Relaxed surfaces of LuTaO4 (C2/c)

Miller indices refer to the conventional cell with roughly a = 6.9 Å, b = 10.8 Å, c = 5.0 Å, beta = 131.2°. A slab's termination, or an adsorbate's site, needn't be the most stable one. Unless it was free, the lattice is the bulk crystal's, which may come from another functional.

A (010) slab (4 Lu, 16 O and 4 Ta atoms), relaxed in r2SCAN:
24
Lattice="5.0248 0 0 -0.4825 5.2181 0 0 0 25.231" pbc="T T F"
O 4.739 1.142 7.598
O 2.315 4.076 7.598
Ta 3.769 0 8.65
Lu 1.015 2.609 8.583
O 2.438 1.192 9.433
O 4.616 4.026 9.433
O 0.004 1.338 10.288
O 2.026 3.88 10.288
Ta 1.256 0 10.962
Lu 3.527 2.609 11.358
O 2.448 0.837 12.128
O 4.607 4.381 12.128
O 4.848 1.772 13.103
O 2.206 3.446 13.103
Lu 3.769 0 13.873
Ta 1.015 2.609 14.269
O 2.268 1.271 14.943
O -0.238 3.947 14.943
O 4.858 1.417 15.798
O 2.197 3.801 15.798
Lu 1.256 0 16.648
Ta 3.527 2.609 16.581
O 2.557 1.467 17.633
O 4.498 3.751 17.633
